Relaxed structures: Fm-3m Al(100) on Fd-3m Fe3O4(100)

9 cells of Al(100) on 2 of Fe3O4(100), with [01-1] along [001]; the film is strained by −1.3% and −1.3% in the plane and +1.6% along its normal. The learned potential PET-MAD placed the film on the substrate, for up to three pairs of terminations. DFT then relaxed up to 6 Å on each side of the interface, with the rest of the substrate held and the rest of the film rigid, and the same atoms of each slab alone.

The interface (Al54Fe36O48), relaxed in r2SCAN+rVV10:
138
Lattice="5.8903 5.8903 0 -5.8903 5.8903 0 0 0 38.4" pbc="T T F"
O 0 1.528 7.544
Fe -1.473 2.945 7.505
Fe 1.473 2.945 7.505
O -2.945 4.362 7.465
O 0 4.362 7.544
O 2.945 4.362 7.465
O -2.945 7.419 7.465
O 0 7.419 7.544
O 2.945 7.419 7.465
Fe -1.473 8.835 7.505
Fe 1.473 8.835 7.505
O 0 10.252 7.544
Fe -2.945 5.89 8.546
Fe 2.945 5.89 8.546
O -1.417 2.945 9.548
O 1.417 2.945 9.548
O -1.417 8.835 9.548
O 1.417 8.835 9.548
Fe 0 1.473 9.587
Fe 0 4.418 9.587
O -4.473 5.89 9.627
O -1.417 5.89 9.627
O 1.417 5.89 9.627
O 4.473 5.89 9.627
Fe 0 7.363 9.587
Fe 0 10.308 9.587
Fe -2.945 2.945 10.629
Fe 2.945 2.945 10.629
O 0 1.417 11.63
O 0 4.473 11.63
O 0 7.307 11.63
O 0 10.364 11.63
O -2.945 4.473 11.709
O 2.945 4.473 11.709
Fe -4.418 5.89 11.67
Fe -1.473 5.89 11.67
Fe 1.473 5.89 11.67
Fe 4.418 5.89 11.67
O -2.945 7.307 11.709
O 2.945 7.307 11.709
Fe 0 2.945 12.711
Fe 0 8.835 12.711
Fe 2.864 4.394 13.709
O -4.423 5.892 13.689
O -1.59 5.891 13.723
O 1.463 5.892 13.743
O 4.266 5.891 13.71
Fe 2.867 7.39 13.711
O 1.514 2.905 13.82
O -1.536 2.962 13.764
Fe -2.968 4.416 13.833
Fe -2.967 7.367 13.834
O -1.536 8.821 13.765
O 1.513 8.877 13.821
Fe -0.06 5.892 14.824
Fe 5.833 5.892 14.773
O 2.863 4.228 15.749
O 2.862 7.554 15.749
Fe -1.581 3.057 15.771
Fe -1.58 8.723 15.772
O -0.111 1.511 15.875
Fe 1.329 2.875 15.937
O -3.065 4.448 15.917
O -0.062 4.366 15.901
O -3.066 7.334 15.918
O -0.06 7.418 15.901
Fe 1.329 8.909 15.936
O -0.112 10.273 15.874
Fe 2.848 5.891 16.532
Fe -3.052 5.891 17.129
O 1.403 2.895 17.895
O -1.394 2.993 17.861
O 1.487 5.891 17.918
O 4.179 5.891 17.885
O -1.394 8.789 17.862
O 1.403 8.888 17.893
Fe -0.159 1.491 17.954
Fe -0.158 10.291 17.955
Fe 0.039 4.411 18.055
Fe 0.039 7.372 18.062
O -4.712 5.891 18.306
O -1.464 5.89 18.253
Fe 2.948 3.264 18.875
Fe 2.946 8.52 18.874
Al 2.874 5.892 19.213
Al -1.194 5.892 20.07
Al -4.885 5.892 20.163
Al -1.14 1.852 20.704
Al 0.96 4.008 20.672
Al 0.96 7.776 20.671
Al -1.14 9.933 20.705
Al -3.027 3.947 20.903
Al -3.027 7.837 20.903
Al 0.916 5.893 22.643
Al 0.855 1.941 22.674
Al -1.034 3.955 22.676
Al -3.035 5.893 22.702
Al 4.789 5.893 22.674
Al -1.033 7.831 22.676
Al 0.855 9.845 22.674
Al 2.849 3.951 22.761
Al 2.849 7.834 22.761
Al -5.013 5.893 24.642
Al -1.064 5.893 24.64
Al -1.073 1.968 24.681
Al -3.041 3.934 24.673
Al 0.882 3.93 24.68
Al 2.847 5.893 24.668
Al -3.04 7.853 24.673
Al 0.883 7.856 24.68
Al -1.073 9.819 24.681
Al 0.885 1.967 26.654
Al -1.079 3.93 26.654
Al 2.848 3.93 26.654
Al -3.042 5.894 26.654
Al 0.885 5.893 26.654
Al 4.812 5.893 26.654
Al -1.079 7.857 26.654
Al 2.848 7.857 26.654
Al 0.885 9.82 26.654
Al -1.079 1.966 28.689
Al -3.042 3.929 28.689
Al 0.885 3.929 28.689
Al -5.006 5.893 28.689
Al -1.079 5.893 28.689
Al 2.848 5.893 28.689
Al -3.042 7.856 28.689
Al 0.884 7.856 28.689
Al -1.079 9.82 28.689
Al 0.886 1.965 30.737
Al -1.077 3.928 30.737
Al 2.85 3.928 30.737
Al -3.041 5.892 30.737
Al 0.886 5.892 30.737
Al 4.813 5.892 30.737
Al -1.077 7.855 30.737
Al 2.85 7.855 30.737
Al 0.886 9.819 30.737

The strained slab of Fm-3m Al(100) alone (Al54), relaxed in r2SCAN+rVV10:
54
Lattice="5.8903 5.8903 0 -5.8903 5.8903 0 0 0 24" pbc="T T F"
Al -1.829 1.957 7.105
Al -3.792 3.92 7.105
Al 0.135 3.92 7.105
Al -5.756 5.884 7.105
Al -1.829 5.884 7.105
Al 2.098 5.884 7.105
Al -3.792 7.847 7.105
Al 0.134 7.847 7.105
Al -1.829 9.811 7.105
Al 0.134 1.957 9.081
Al -1.829 3.92 9.081
Al 2.098 3.92 9.081
Al -3.792 5.884 9.081
Al 0.134 5.884 9.081
Al 4.061 5.884 9.081
Al -1.829 7.847 9.081
Al 2.098 7.847 9.081
Al 0.134 9.811 9.081
Al -1.829 1.957 11
Al -3.793 3.92 11
Al 0.134 3.921 11
Al -5.756 5.884 11
Al -1.829 5.884 11
Al 2.098 5.884 11
Al -3.793 7.847 11
Al 0.134 7.847 11
Al -1.829 9.811 11
Al 0.134 1.957 13.017
Al -1.83 3.921 13.017
Al 2.097 3.921 13.017
Al -3.793 5.884 13.017
Al 0.134 5.884 13.017
Al 4.061 5.884 13.017
Al -1.83 7.847 13.017
Al 2.097 7.847 13.017
Al 0.134 9.811 13.017
Al -1.83 1.957 15.052
Al -3.793 3.92 15.052
Al 0.134 3.92 15.052
Al -5.757 5.883 15.052
Al -1.83 5.883 15.052
Al 2.097 5.883 15.052
Al -3.793 7.847 15.052
Al 0.133 7.847 15.052
Al -1.83 9.81 15.052
Al 0.135 1.955 17.1
Al -1.828 3.919 17.1
Al 2.099 3.919 17.1
Al -3.792 5.882 17.1
Al 0.135 5.882 17.1
Al 4.062 5.882 17.1
Al -1.828 7.846 17.1
Al 2.099 7.846 17.1
Al 0.135 9.809 17.1

The interface (Al54Fe36O48), relaxed in r2SCAN+rVV10:
138
Lattice="5.8903 5.8903 0 -5.8903 5.8903 0 0 0 38.4" pbc="T T F"
Fe 0 0 7.258
Fe 0 5.89 7.258
O 0 1.528 8.338
Fe -1.473 2.945 8.299
Fe 1.473 2.945 8.299
O -2.945 4.362 8.26
O 0 4.362 8.338
O 2.945 4.362 8.26
O -2.945 7.419 8.26
O 0 7.419 8.338
O 2.945 7.419 8.26
Fe -1.473 8.835 8.299
Fe 1.473 8.835 8.299
O 0 10.252 8.338
Fe -2.945 5.89 9.34
Fe 2.945 5.89 9.34
O -1.417 2.945 10.342
O 1.417 2.945 10.342
O -1.417 8.835 10.342
O 1.417 8.835 10.342
Fe 0 1.473 10.382
Fe 0 4.418 10.382
O -4.473 5.89 10.421
O -1.417 5.89 10.421
O 1.417 5.89 10.421
O 4.473 5.89 10.421
Fe 0 7.363 10.382
Fe 0 10.308 10.382
Fe -2.945 2.945 11.423
Fe 2.945 2.945 11.423
O 0 1.417 12.425
O 0 4.473 12.425
O 0 7.307 12.425
O 0 10.364 12.425
O -2.945 4.473 12.504
O 2.945 4.473 12.504
Fe -4.418 5.89 12.464
Fe -1.473 5.89 12.464
Fe 1.473 5.89 12.464
Fe 4.418 5.89 12.464
O -2.945 7.307 12.504
O 2.945 7.307 12.504
Fe 0 2.945 13.505
Fe 0 8.835 13.505
O 1.557 2.946 14.523
Fe 3.004 4.43 14.543
O -4.311 5.903 14.487
O -1.489 5.867 14.496
O 1.571 5.878 14.502
O 4.396 5.923 14.487
O -1.493 2.939 14.604
Fe -2.929 4.347 14.553
Fe -2.897 7.364 14.578
Fe 2.95 7.442 14.578
O -1.521 8.831 14.61
O 1.493 8.834 14.601
Fe -5.856 5.88 15.555
Fe 0.033 5.9 15.589
Fe 1.595 2.909 16.505
O 0.073 1.522 16.621
O -2.955 4.319 16.582
O 0.056 4.347 16.633
O 3.032 4.327 16.603
O -2.858 7.366 16.619
O 2.977 7.379 16.575
Fe -1.381 2.921 16.7
O 0.035 7.407 16.745
Fe 1.484 8.815 16.722
O 0.022 10.284 16.694
Fe -1.373 8.828 16.782
Fe -2.939 5.837 17.667
Fe 2.974 5.866 17.652
O 1.574 2.888 18.547
Fe -0.046 1.654 18.642
O -1.741 2.91 18.642
Fe -0.035 4.13 18.641
Fe -0.029 10.27 18.726
O 1.48 5.734 18.829
O -4.451 5.897 18.841
O -1.503 8.82 18.833
O -1.424 5.737 18.896
O 4.486 5.952 18.875
Fe -0.023 7.197 18.86
O 1.356 8.761 18.88
Al 2.878 2.898 19.768
Al 2.856 8.773 19.856
Al 1.586 5.313 20.607
Al -4.304 6.379 20.606
Al -1.687 5.275 20.684
Al 4.219 6.376 20.663
Al -0.033 2.893 21.011
Al -0.043 7.321 21.386
Al -0.029 10.218 21.353
Al -2.085 2.882 22.714
Al 2.065 2.887 22.654
Al -0.007 0.917 22.992
Al -3.883 4.842 22.974
Al 3.863 4.835 23.014
Al -0.002 4.854 23.003
Al -2.034 6.825 23.033
Al 2.006 6.816 22.993
Al -0.007 8.786 23.437
Al -0.008 2.887 25.01
Al -1.973 4.837 25.036
Al 1.951 4.84 25.037
Al -3.944 6.826 25.034
Al 3.918 6.826 25.037
Al -0.009 6.761 25.118
Al -2.044 8.779 25.096
Al 2.022 8.779 25.088
Al -0.01 10.798 25.119
Al -0.011 0.924 27.057
Al -1.974 2.888 27.057
Al 1.953 2.888 27.057
Al -3.938 4.851 27.057
Al -0.011 4.851 27.057
Al 3.916 4.851 27.057
Al -1.974 6.814 27.057
Al 1.953 6.814 27.057
Al -0.011 8.778 27.057
Al -0.011 2.887 29.092
Al -1.975 4.85 29.092
Al 1.952 4.85 29.092
Al -3.938 6.814 29.092
Al -0.011 6.814 29.092
Al 3.916 6.814 29.092
Al -1.975 8.777 29.092
Al 1.952 8.777 29.092
Al -0.011 10.741 29.092
Al -0.01 0.922 31.14
Al -1.973 2.886 31.14
Al 1.954 2.886 31.14
Al -3.937 4.849 31.14
Al -0.01 4.849 31.14
Al 3.917 4.849 31.14
Al -1.973 6.813 31.14
Al 1.954 6.813 31.14
Al -0.01 8.776 31.14
